Relaxed structures: Fd-3m ScNi2(100) on R-3m CdCN2(01-12)

3 cells of ScNi2(100) on 4 of CdCN2(01-12), with [001] along [2-1-10]; the film is strained by +3.3% and +2.8% in the plane and −3.1% along its normal. The learned potential PET-MAD placed the film on the substrate, for up to three pairs of terminations. DFT then relaxed up to 6 Å on each side of the interface, with the rest of the substrate held and the rest of the film rigid, and the same atoms of each slab alone.

The interface (28 C, 28 Cd, 56 N, 42 Ni and 21 Sc atoms), relaxed in r2SCAN+rVV10:
175
Lattice="-7.0657 0 0 -3.5329 -10.5452 0 0 0 43.2" pbc="T T F"
N -8.829 -8.666 6.669
N -5.296 -8.666 6.669
N -5.296 -3.394 6.669
N -1.763 -3.394 6.669
C -8.829 -9.841 6.981
C -5.296 -9.841 6.981
C -5.296 -4.569 6.981
C -1.764 -4.569 6.981
Cd -7.062 -7.275 7.068
Cd -3.53 -7.275 7.068
Cd -7.062 -2.002 7.068
Cd -3.53 -2.002 7.068
N -8.83 -5.762 7.318
N -5.297 -5.762 7.318
N -5.297 -0.49 7.318
N -1.764 -0.49 7.318
N -7.067 -7.413 9.42
N -3.534 -7.413 9.42
N -7.067 -2.14 9.42
N -3.534 -2.14 9.42
C -7.066 -8.567 9.828
C -3.533 -8.567 9.828
Cd -8.833 -5.924 9.757
Cd -5.3 -5.924 9.757
C -7.066 -3.294 9.828
C -3.533 -3.294 9.828
Cd -5.3 -0.651 9.757
Cd -1.767 -0.651 9.757
N -7.065 -9.723 10.235
N -3.532 -9.723 10.235
N -7.065 -4.451 10.235
N -3.532 -4.451 10.235
N -8.832 -6.237 12.118
N -5.299 -6.237 12.118
N -5.299 -0.964 12.118
N -1.766 -0.964 12.118
Cd -7.066 -10.007 12.594
Cd -3.533 -10.007 12.594
C -8.832 -7.371 12.594
C -5.299 -7.371 12.594
Cd -7.066 -4.734 12.594
Cd -3.533 -4.734 12.594
C -5.299 -2.098 12.594
C -1.766 -2.098 12.594
N -8.832 -8.505 13.069
N -5.299 -8.505 13.069
N -5.299 -3.232 13.069
N -1.766 -3.232 13.069
N -7.066 -10.325 14.939
N -3.533 -10.325 14.939
N -7.066 -5.053 14.939
N -3.533 -5.053 14.939
Cd -8.832 -8.823 15.415
Cd -5.299 -8.823 15.415
C -7.066 -6.187 15.415
C -3.533 -6.187 15.415
Cd -5.299 -3.551 15.415
Cd -1.766 -3.551 15.415
C -7.066 -0.914 15.415
C -3.533 -0.914 15.415
N -7.066 -7.321 15.891
N -3.533 -7.321 15.891
N -7.066 -2.049 15.891
N -3.533 -2.049 15.891
N -8.832 -9.142 17.761
N -5.299 -9.142 17.761
N -5.299 -3.869 17.761
N -1.766 -3.869 17.761
C -8.832 -10.276 18.236
C -5.299 -10.276 18.236
Cd -7.066 -7.64 18.236
Cd -3.533 -7.64 18.236
C -5.299 -5.003 18.236
C -1.766 -5.003 18.236
Cd -7.066 -2.367 18.236
Cd -3.533 -2.367 18.236
N -8.832 -6.138 18.712
N -5.299 -6.138 18.712
N -5.299 -0.865 18.712
N -1.766 -0.865 18.712
N -3.563 -7.964 20.61
N -7.024 -2.557 20.58
N -3.567 -2.649 20.564
N -7.081 -8.101 20.67
Cd -5.351 -6.405 20.935
C -7.074 -3.771 20.855
Cd -8.775 -6.507 21.023
C -3.527 -3.8 20.97
Cd -1.729 -1.078 21.041
N -7.121 -4.956 21.087
C -7.125 -9.203 21.211
C -3.515 -9.035 21.214
Cd -5.346 -1.169 21.179
N -3.498 -4.968 21.366
N -7.146 -10.317 21.748
N -3.471 -10.094 21.848
N -5.487 -6.335 23.244
N -1.783 -1.767 23.192
N -9.13 -7.255 23.351
C -1.56 -2.927 23.436
Cd -3.405 -5.422 23.546
C -5.537 -7.519 23.583
N -1.384 -4.119 23.764
N -5.438 -2.055 23.806
N -5.57 -8.68 23.944
Cd -3.316 -0.362 24.19
Cd -3.418 -9.602 24.263
C -4.705 -2.873 24.338
C -8.593 -7.428 24.421
Cd -6.572 -5.039 24.735
N -4.023 -3.685 24.985
N -8.097 -7.626 25.548
Sc -2.077 -3.934 25.802
Sc -6.101 -1.346 25.883
Sc -6.22 -8.592 26.017
Ni -8.942 -9.28 26.547
Ni -3.65 -7.611 26.822
Ni -3.509 -0.455 26.765
Ni -5.405 -5.745 26.914
Ni -1.663 -1.849 26.863
Ni -6.92 -3.887 26.965
Sc -8.015 -6.485 27.448
Sc -4.401 -3.183 27.577
Sc -4.272 -10.09 27.719
Ni -3.501 -5.729 28.306
Ni -7.123 -9.228 28.412
Ni -5.324 -7.487 28.436
Ni -1.792 -3.867 28.422
Ni -5.294 -0.436 28.352
Ni -7.011 -2.148 28.462
Sc -9.642 -8.282 29.204
Sc -2.692 -1.302 29.241
Sc -6.204 -4.866 29.296
Ni -7.091 -7.454 30.042
Ni -8.837 -5.676 30.033
Ni -5.343 -9.218 30.072
Ni -3.561 -3.958 30.056
Ni -5.275 -2.159 30.059
Ni -7.049 -0.392 30.099
Sc -7.975 -10.083 30.89
Sc -4.388 -6.59 30.891
Sc -7.959 -3.03 30.886
Ni -3.543 -9.197 31.707
Ni -8.842 -7.439 31.709
Ni -7.076 -5.682 31.707
Ni -5.31 -3.924 31.709
Ni -3.543 -2.167 31.707
Ni -1.777 -0.409 31.709
Sc -6.191 -8.32 32.546
Sc -2.658 -4.805 32.546
Sc -6.191 -1.29 32.546
Ni -8.85 -9.19 33.362
Ni -3.533 -7.45 33.364
Ni -5.317 -5.675 33.362
Ni -7.065 -3.935 33.364
Ni -1.784 -2.16 33.362
Ni -3.532 -0.419 33.364
Sc -4.426 -10.081 34.181
Sc -7.959 -6.566 34.181
Sc -4.426 -3.051 34.181
Ni -7.077 -9.2 34.966
Ni -5.311 -7.446 34.961
Ni -3.545 -5.685 34.966
Ni -1.778 -3.931 34.961
Ni -7.077 -2.17 34.966
Ni -5.311 -0.416 34.961
Sc -9.723 -8.323 35.897
Sc -6.19 -4.808 35.897
Sc -2.658 -1.293 35.897
Ni -5.255 -9.257 36.452
Ni -7.127 -7.387 36.456
Ni -8.788 -5.742 36.452
Ni -3.595 -3.872 36.456
Ni -5.255 -2.227 36.452
Ni -7.127 -0.357 36.456

The strained slab of Fd-3m ScNi2(100) alone (42 Ni and 21 Sc atoms), relaxed in r2SCAN+rVV10:
63
Lattice="-7.0657 0 0 -3.5329 -10.5452 0 0 0 24" pbc="T T F"
Sc -5.756 -0.984 6.783
Sc -6.247 -8.529 6.88
Sc -2.839 -5.142 6.893
Ni -8.829 -9.203 7.63
Ni -5.323 -5.775 7.65
Ni -3.435 -0.523 7.625
Ni -3.492 -7.648 7.651
Ni -7.06 -4.19 7.671
Ni -1.898 -2.284 7.663
Sc -4.388 -10.249 8.508
Sc -7.945 -6.681 8.54
Sc -4.446 -3.161 8.493
Ni -7.046 -2.28 9.096
Ni -7.038 -9.309 9.236
Ni -5.316 -7.595 9.197
Ni -3.537 -5.838 9.247
Ni -1.797 -4.078 9.184
Ni -5.292 -0.527 9.225
Sc -9.726 -8.45 10.091
Sc -6.177 -4.931 10.067
Sc -2.653 -1.438 10.07
Ni -5.299 -9.331 10.901
Ni -7.056 -7.576 10.914
Ni -8.842 -5.802 10.911
Ni -3.534 -4.071 10.893
Ni -5.312 -2.301 10.879
Ni -7.066 -0.565 10.889
Sc -7.945 -10.214 11.724
Sc -4.433 -6.697 11.733
Sc -7.944 -3.179 11.712
Ni -3.536 -9.334 12.538
Ni -8.836 -7.576 12.541
Ni -7.069 -5.819 12.538
Ni -5.303 -4.061 12.541
Ni -3.536 -2.304 12.538
Ni -1.77 -0.546 12.541
Sc -6.184 -8.457 13.377
Sc -2.651 -4.942 13.377
Sc -6.184 -1.427 13.377
Ni -8.843 -9.327 14.194
Ni -3.526 -7.587 14.196
Ni -5.31 -5.812 14.194
Ni -7.059 -4.072 14.196
Ni -1.778 -2.297 14.194
Ni -3.526 -0.557 14.196
Sc -4.42 -10.218 15.013
Sc -7.952 -6.703 15.013
Sc -4.42 -3.188 15.013
Ni -7.071 -9.337 15.798
Ni -5.305 -7.583 15.793
Ni -3.538 -5.822 15.798
Ni -1.772 -4.068 15.793
Ni -7.071 -2.307 15.798
Ni -5.305 -0.553 15.793
Sc -9.717 -8.46 16.728
Sc -6.184 -4.946 16.728
Sc -2.651 -1.43 16.728
Ni -5.248 -9.394 17.284
Ni -7.121 -7.524 17.288
Ni -8.781 -5.879 17.284
Ni -3.588 -4.009 17.288
Ni -5.248 -2.364 17.284
Ni -7.121 -0.494 17.288

The interface (28 C, 28 Cd, 56 N, 42 Ni and 21 Sc atoms), relaxed in r2SCAN+rVV10:
175
Lattice="-7.0657 0 0 -3.5329 -10.5452 0 0 0 43.2" pbc="T T F"
N -8.829 -8.666 6.618
N -5.296 -8.666 6.618
N -5.296 -3.394 6.618
N -1.763 -3.394 6.618
C -8.829 -9.841 6.93
C -5.296 -9.841 6.93
C -5.296 -4.569 6.93
C -1.764 -4.569 6.93
Cd -7.062 -7.275 7.017
Cd -3.53 -7.275 7.017
Cd -7.062 -2.002 7.017
Cd -3.53 -2.002 7.017
N -8.83 -5.762 7.267
N -5.297 -5.762 7.267
N -5.297 -0.49 7.267
N -1.764 -0.49 7.267
N -7.067 -7.413 9.369
N -3.534 -7.413 9.369
N -7.067 -2.14 9.369
N -3.534 -2.14 9.369
Cd -8.833 -5.924 9.706
Cd -5.3 -5.924 9.706
Cd -5.3 -0.651 9.706
Cd -1.767 -0.651 9.706
C -7.066 -8.567 9.777
C -3.533 -8.567 9.777
C -7.066 -3.294 9.777
C -3.533 -3.294 9.777
N -7.065 -9.723 10.184
N -3.532 -9.723 10.184
N -7.065 -4.451 10.184
N -3.532 -4.451 10.184
N -8.832 -6.237 12.067
N -5.299 -6.237 12.067
N -5.299 -0.964 12.067
N -1.766 -0.964 12.067
Cd -7.066 -10.007 12.543
Cd -3.533 -10.007 12.543
C -8.832 -7.371 12.543
C -5.299 -7.371 12.543
Cd -7.066 -4.734 12.543
Cd -3.533 -4.734 12.543
C -5.299 -2.098 12.543
C -1.766 -2.098 12.543
N -8.832 -8.505 13.018
N -5.299 -8.505 13.018
N -5.299 -3.232 13.018
N -1.766 -3.232 13.018
N -7.066 -10.325 14.888
N -3.533 -10.325 14.888
N -7.066 -5.053 14.888
N -3.533 -5.053 14.888
Cd -8.832 -8.823 15.364
Cd -5.299 -8.823 15.364
C -7.066 -6.187 15.364
C -3.533 -6.187 15.364
Cd -5.299 -3.551 15.364
Cd -1.766 -3.551 15.364
C -7.066 -0.914 15.364
C -3.533 -0.914 15.364
N -7.066 -7.321 15.84
N -3.533 -7.321 15.84
N -7.066 -2.049 15.84
N -3.533 -2.049 15.84
N -8.832 -9.142 17.709
N -5.299 -9.142 17.709
N -5.299 -3.869 17.709
N -1.766 -3.869 17.709
C -8.832 -10.276 18.185
C -5.299 -10.276 18.185
Cd -7.066 -7.64 18.185
Cd -3.533 -7.64 18.185
C -5.299 -5.003 18.185
C -1.766 -5.003 18.185
Cd -7.066 -2.367 18.185
Cd -3.533 -2.367 18.185
N -8.832 -6.138 18.661
N -5.299 -6.138 18.661
N -5.299 -0.865 18.661
N -1.766 -0.865 18.661
N -3.511 -8.024 20.498
N -7.003 -7.885 20.474
N -3.553 -2.741 20.529
N -7.14 -2.689 20.55
C -7.087 -9.061 20.868
Cd -8.776 -6.455 20.918
Cd -5.265 -6.436 20.965
Cd -5.296 -1.203 21.015
Cd -1.839 -1.114 21.018
C -3.521 -9.108 21.062
C -7.09 -3.77 21.127
C -3.485 -3.839 21.065
N -7.162 -10.209 21.249
N -3.531 -10.213 21.617
N -3.424 -4.954 21.594
N -7.036 -4.871 21.684
N -8.712 -7.095 23.085
N -5.107 -6.833 23.2
N -5.634 -1.974 23.209
N -2.137 -1.367 23.304
C -8.617 -8.121 23.723
Cd -6.972 -0.153 23.818
C -5.186 -7.855 23.869
Cd -7.072 -5.451 23.891
Cd -3.311 -5.526 23.862
C -5.425 -2.896 23.958
C -1.884 -2.341 23.999
N -8.566 -9.109 24.465
N -5.255 -8.868 24.57
N -5.227 -3.861 24.743
N -1.584 -3.22 24.816
Cd -3.491 -0.208 25.027
Ni -4.44 -9.808 26.022
Ni -2.426 -4.472 26.017
Ni -6.161 -7.865 26.058
Ni -4.344 -2.673 26.107
Ni -7.827 -6.201 26.238
Ni -6.163 -0.81 26.26
Sc -5.255 -5.183 26.466
Sc -8.878 -8.743 26.571
Sc -1.503 -1.954 26.632
Ni -2.679 -6.155 27.62
Ni -4.213 -0.913 27.618
Ni -6.105 -9.647 27.713
Ni -4.37 -7.95 27.674
Ni -7.91 -4.45 27.789
Ni -6.046 -2.635 27.761
Sc -3.453 -3.558 28.415
Sc -10.525 -10.538 28.466
Sc -6.985 -7.065 28.456
Ni -7.897 -9.706 29.274
Ni -9.639 -7.916 29.266
Ni -4.358 -6.188 29.288
Ni -6.083 -4.422 29.296
Ni -7.854 -2.651 29.308
Ni -2.561 -0.889 29.312
Sc -5.228 -8.808 30.114
Sc -8.768 -5.31 30.111
Sc -5.204 -1.772 30.103
Ni -9.639 -9.678 30.941
Ni -7.879 -7.937 30.933
Ni -6.108 -6.166 30.946
Ni -4.333 -4.429 30.935
Ni -2.566 -2.659 30.932
Ni -0.798 -0.908 30.952
Sc -3.456 -7.055 31.753
Sc -6.989 -3.54 31.753
Sc -3.456 -0.025 31.753
Ni -4.339 -9.687 32.587
Ni -6.096 -7.94 32.585
Ni -7.872 -6.172 32.587
Ni -2.563 -4.425 32.585
Ni -4.339 -2.657 32.587
Ni -6.096 -0.91 32.585
Sc -8.754 -8.812 33.385
Sc -5.221 -5.297 33.385
Sc -1.688 -1.782 33.385
Ni -6.097 -9.688 34.274
Ni -4.346 -7.94 34.28
Ni -2.564 -6.173 34.274
Ni -7.879 -4.425 34.28
Ni -6.097 -2.658 34.274
Ni -4.346 -0.91 34.28
Sc -6.984 -7.059 34.965
Sc -3.451 -3.544 34.965
Sc -6.984 -0.029 34.965
Ni -7.906 -9.639 35.835
Ni -9.592 -7.98 35.834
Ni -4.374 -6.124 35.835
Ni -6.059 -4.465 35.834
Ni -7.906 -2.609 35.835
Ni -2.526 -0.95 35.834
Sc -5.221 -8.821 36.598
Sc -8.754 -5.306 36.598
Sc -5.221 -1.791 36.598

The strained slab of Fd-3m ScNi2(100) alone (42 Ni and 21 Sc atoms), relaxed in r2SCAN+rVV10:
63
Lattice="-7.0657 0 0 -3.5329 -10.5452 0 0 0 24" pbc="T T F"
Ni -4.291 -9.74 6.789
Ni -6.138 -7.885 6.789
Ni -7.824 -6.225 6.789
Ni -2.606 -4.37 6.789
Ni -4.291 -2.71 6.789
Ni -6.138 -0.855 6.789
Sc -8.748 -8.812 7.328
Sc -5.216 -5.298 7.328
Sc -1.683 -1.782 7.328
Ni -6.096 -9.686 8.279
Ni -4.335 -7.939 8.279
Ni -2.563 -6.171 8.279
Ni -7.868 -4.424 8.279
Ni -6.096 -2.656 8.279
Ni -4.335 -0.909 8.279
Sc -6.982 -7.055 9.052
Sc -3.449 -3.54 9.052
Sc -6.982 -0.025 9.052
Ni -7.861 -9.695 9.88
Ni -9.636 -7.929 9.88
Ni -4.328 -6.18 9.88
Ni -6.103 -4.414 9.88
Ni -7.861 -2.665 9.88
Ni -2.57 -0.899 9.88
Sc -5.215 -8.813 10.732
Sc -8.748 -5.298 10.732
Sc -5.215 -1.783 10.732
Ni -9.626 -9.685 11.542
Ni -7.871 -7.939 11.542
Ni -6.093 -6.17 11.542
Ni -4.338 -4.423 11.542
Ni -2.56 -2.655 11.542
Ni -0.805 -0.908 11.542
Sc -3.452 -7.054 12.357
Sc -6.984 -3.539 12.357
Sc -3.452 -0.024 12.357
Ni -4.335 -9.686 13.192
Ni -6.092 -7.939 13.19
Ni -7.868 -6.171 13.192
Ni -2.559 -4.424 13.19
Ni -4.335 -2.656 13.192
Ni -6.092 -0.909 13.19
Sc -8.749 -8.811 13.989
Sc -5.217 -5.296 13.989
Sc -1.684 -1.781 13.989
Ni -6.093 -9.687 14.879
Ni -4.342 -7.939 14.885
Ni -2.56 -6.172 14.879
Ni -7.875 -4.424 14.885
Ni -6.093 -2.657 14.879
Ni -4.342 -0.909 14.885
Sc -6.979 -7.058 15.57
Sc -3.447 -3.543 15.57
Sc -6.979 -0.028 15.57
Ni -7.902 -9.638 16.44
Ni -9.588 -7.978 16.438
Ni -4.37 -6.123 16.44
Ni -6.055 -4.463 16.438
Ni -7.902 -2.608 16.44
Ni -2.522 -0.948 16.438
Sc -5.218 -8.82 17.203
Sc -8.75 -5.305 17.203
Sc -5.217 -1.79 17.203

The interface (28 C, 28 Cd, 56 N, 42 Ni and 21 Sc atoms), relaxed in r2SCAN+rVV10:
175
Lattice="-7.0657 0 0 -3.5329 -10.5452 0 0 0 43.2" pbc="T T F"
N -8.829 -8.666 6.572
N -5.296 -8.666 6.572
N -5.296 -3.394 6.572
N -1.763 -3.394 6.572
C -8.829 -9.841 6.884
C -5.296 -9.841 6.884
C -5.296 -4.569 6.884
C -1.764 -4.569 6.884
Cd -7.062 -7.275 6.971
Cd -3.53 -7.275 6.971
Cd -7.062 -2.002 6.971
Cd -3.53 -2.002 6.971
N -8.83 -5.762 7.222
N -5.297 -5.762 7.222
N -5.297 -0.49 7.222
N -1.764 -0.49 7.222
N -7.067 -7.413 9.323
N -3.534 -7.413 9.323
N -7.067 -2.14 9.323
N -3.534 -2.14 9.323
C -7.066 -8.567 9.731
C -3.533 -8.567 9.731
Cd -8.833 -5.924 9.66
Cd -5.3 -5.924 9.66
C -7.066 -3.294 9.731
C -3.533 -3.294 9.731
Cd -5.3 -0.651 9.66
Cd -1.767 -0.651 9.66
N -7.065 -9.723 10.138
N -3.532 -9.723 10.138
N -7.065 -4.451 10.138
N -3.532 -4.451 10.138
N -8.832 -6.237 12.021
N -5.299 -6.237 12.021
N -5.299 -0.964 12.021
N -1.766 -0.964 12.021
Cd -7.066 -10.007 12.497
Cd -3.533 -10.007 12.497
C -8.832 -7.371 12.497
C -5.299 -7.371 12.497
Cd -7.066 -4.734 12.497
Cd -3.533 -4.734 12.497
C -5.299 -2.098 12.497
C -1.766 -2.098 12.497
N -8.832 -8.505 12.973
N -5.299 -8.505 12.973
N -5.299 -3.232 12.973
N -1.766 -3.232 12.973
N -7.066 -10.325 14.842
N -3.533 -10.325 14.842
N -7.066 -5.053 14.842
N -3.533 -5.053 14.842
Cd -8.832 -8.823 15.318
Cd -5.299 -8.823 15.318
C -7.066 -6.187 15.318
C -3.533 -6.187 15.318
Cd -5.299 -3.551 15.318
Cd -1.766 -3.551 15.318
C -7.066 -0.914 15.318
C -3.533 -0.914 15.318
N -7.066 -7.321 15.794
N -3.533 -7.321 15.794
N -7.066 -2.049 15.794
N -3.533 -2.049 15.794
N -8.832 -9.142 17.664
N -5.299 -9.142 17.664
N -5.299 -3.869 17.664
N -1.766 -3.869 17.664
C -8.832 -10.276 18.139
C -5.299 -10.276 18.139
Cd -7.066 -7.64 18.139
Cd -3.533 -7.64 18.139
C -5.299 -5.003 18.139
C -1.766 -5.003 18.139
Cd -7.066 -2.367 18.139
Cd -3.533 -2.367 18.139
N -8.832 -6.138 18.615
N -5.299 -6.138 18.615
N -5.299 -0.865 18.615
N -1.766 -0.865 18.615
N -6.997 -8.081 20.502
N -3.575 -7.836 20.537
N -7.081 -2.677 20.508
N -3.53 -2.594 20.491
C -3.551 -9.033 20.884
Cd -8.734 -6.485 20.861
Cd -5.303 -6.42 20.925
C -7.034 -3.851 20.902
C -3.503 -3.732 20.931
C -7.098 -9.176 21.044
Cd -5.379 -1.202 21.03
Cd -1.736 -1.087 20.973
N -3.514 -10.196 21.213
N -7.006 -5.008 21.287
N -3.478 -4.893 21.348
N -7.186 -10.286 21.577
N -8.763 -6.971 23.099
N -1.644 -1.355 23.337
Cd -3.202 -5.223 23.465
N -5.164 -2.045 23.471
N -5.338 -8.822 23.626
C -9.047 -8.054 23.601
C -5.207 -7.622 23.8
N -5.124 -6.375 23.915
C -1.751 -2.459 23.853
Cd -3.639 -0.155 23.886
N -9.216 -9.092 24.224
C -5.268 -2.953 24.285
N -1.828 -3.507 24.495
Cd -3.986 -10.37 24.867
Cd -7.507 -6.527 25.085
N -5.346 -3.845 25.167
Ni -5.98 -8.771 25.574
Ni -5.483 -1.306 25.652
Ni -2.259 -4.798 25.796
Sc -4.789 -5.731 25.957
Sc -8.433 -9.384 26.212
Sc -1.141 -2.458 26.335
Ni -5.7 -3.303 27.073
Ni -5.644 -10.41 27.167
Ni -4.015 -8.604 27.16
Ni -9.28 -6.729 27.152
Ni -7.472 -5.106 27.274
Ni -3.872 -1.596 27.255
Sc -6.53 -7.628 27.9
Sc -6.552 -0.624 27.971
Sc -3.061 -4.171 28.073
Ni -9.175 -8.582 28.722
Ni -7.38 -10.354 28.779
Ni -3.903 -6.854 28.758
Ni -5.614 -5.053 28.765
Ni -7.357 -3.309 28.806
Ni -2.068 -1.596 28.801
Sc -4.794 -9.438 29.588
Sc -8.293 -5.97 29.623
Sc -4.799 -2.407 29.609
Ni -9.173 -10.338 30.427
Ni -7.421 -8.593 30.401
Ni -5.644 -6.831 30.425
Ni -3.871 -5.106 30.441
Ni -7.4 -1.565 30.448
Ni -2.085 -3.335 30.455
Sc -2.985 -7.725 31.257
Sc -6.518 -4.21 31.257
Sc -2.985 -0.695 31.257
Ni -3.875 -10.351 32.066
Ni -5.624 -8.613 32.068
Ni -7.408 -6.836 32.066
Ni -2.092 -5.098 32.068
Ni -3.875 -3.321 32.066
Ni -5.624 -1.583 32.068
Sc -8.248 -9.447 32.901
Sc -4.715 -5.931 32.901
Sc -1.182 -2.416 32.901
Ni -5.642 -10.375 33.751
Ni -3.878 -8.613 33.756
Ni -9.175 -6.86 33.751
Ni -7.411 -5.098 33.756
Ni -5.642 -3.345 33.751
Ni -3.878 -1.583 33.756
Sc -6.445 -7.649 34.476
Sc -2.912 -4.135 34.476
Sc -6.445 -0.619 34.476
Ni -7.433 -10.335 35.359
Ni -9.149 -8.637 35.366
Ni -3.9 -6.82 35.359
Ni -5.616 -5.122 35.366
Ni -7.433 -3.305 35.359
Ni -2.083 -1.607 35.366
Sc -4.73 -9.458 36.166
Sc -8.263 -5.943 36.166
Sc -4.73 -2.428 36.166
Ni -7.138 -8.334 36.617
Ni -3.605 -4.819 36.617
Ni -7.138 -1.304 36.617

The strained slab of Fd-3m ScNi2(100) alone (42 Ni and 21 Sc atoms), relaxed in r2SCAN+rVV10:
63
Lattice="-7.0657 0 0 -3.5329 -10.5452 0 0 0 24" pbc="T T F"
Ni -5.867 -8.317 6.628
Ni -2.333 -4.803 6.628
Ni -5.866 -1.287 6.628
Sc -8.299 -9.412 7.073
Sc -4.765 -5.898 7.073
Sc -1.231 -2.384 7.073
Ni -5.592 -10.282 7.9
Ni -3.894 -8.594 7.897
Ni -9.124 -6.768 7.9
Ni -7.426 -5.079 7.897
Ni -5.592 -3.253 7.9
Ni -3.894 -1.564 7.897
Sc -6.574 -7.611 8.776
Sc -3.041 -4.095 8.776
Sc -6.574 -0.58 8.776
Ni -7.384 -10.326 9.494
Ni -9.158 -8.561 9.486
Ni -3.851 -6.811 9.494
Ni -5.625 -5.046 9.486
Ni -7.383 -3.296 9.494
Ni -2.092 -1.53 9.486
Sc -4.785 -9.397 10.368
Sc -8.318 -5.882 10.368
Sc -4.785 -2.366 10.368
Ni -9.147 -10.3 11.189
Ni -7.403 -8.569 11.179
Ni -5.614 -6.785 11.189
Ni -3.87 -5.054 11.179
Ni -2.081 -3.27 11.189
Ni -7.403 -1.539 11.179
Sc -2.974 -7.682 12.003
Sc -6.506 -4.167 12.003
Sc -2.974 -0.652 12.003
Ni -3.864 -10.308 12.812
Ni -5.613 -8.57 12.815
Ni -7.397 -6.793 12.812
Ni -2.08 -5.055 12.815
Ni -3.864 -3.278 12.812
Ni -5.613 -1.54 12.815
Sc -8.236 -9.404 13.647
Sc -4.704 -5.889 13.647
Sc -1.171 -2.374 13.647
Ni -5.631 -10.332 14.497
Ni -3.866 -8.571 14.503
Ni -9.164 -6.817 14.497
Ni -7.399 -5.056 14.503
Ni -5.631 -3.302 14.497
Ni -3.866 -1.54 14.503
Sc -6.434 -7.607 15.223
Sc -2.901 -4.092 15.223
Sc -6.434 -0.577 15.223
Ni -7.421 -10.292 16.105
Ni -9.138 -8.594 16.112
Ni -3.889 -6.777 16.105
Ni -5.605 -5.079 16.112
Ni -7.421 -3.262 16.105
Ni -2.072 -1.564 16.112
Sc -4.719 -9.415 16.913
Sc -8.252 -5.9 16.913
Sc -4.719 -2.385 16.913
Ni -7.126 -8.292 17.363
Ni -3.593 -4.777 17.363
Ni -7.126 -1.262 17.363
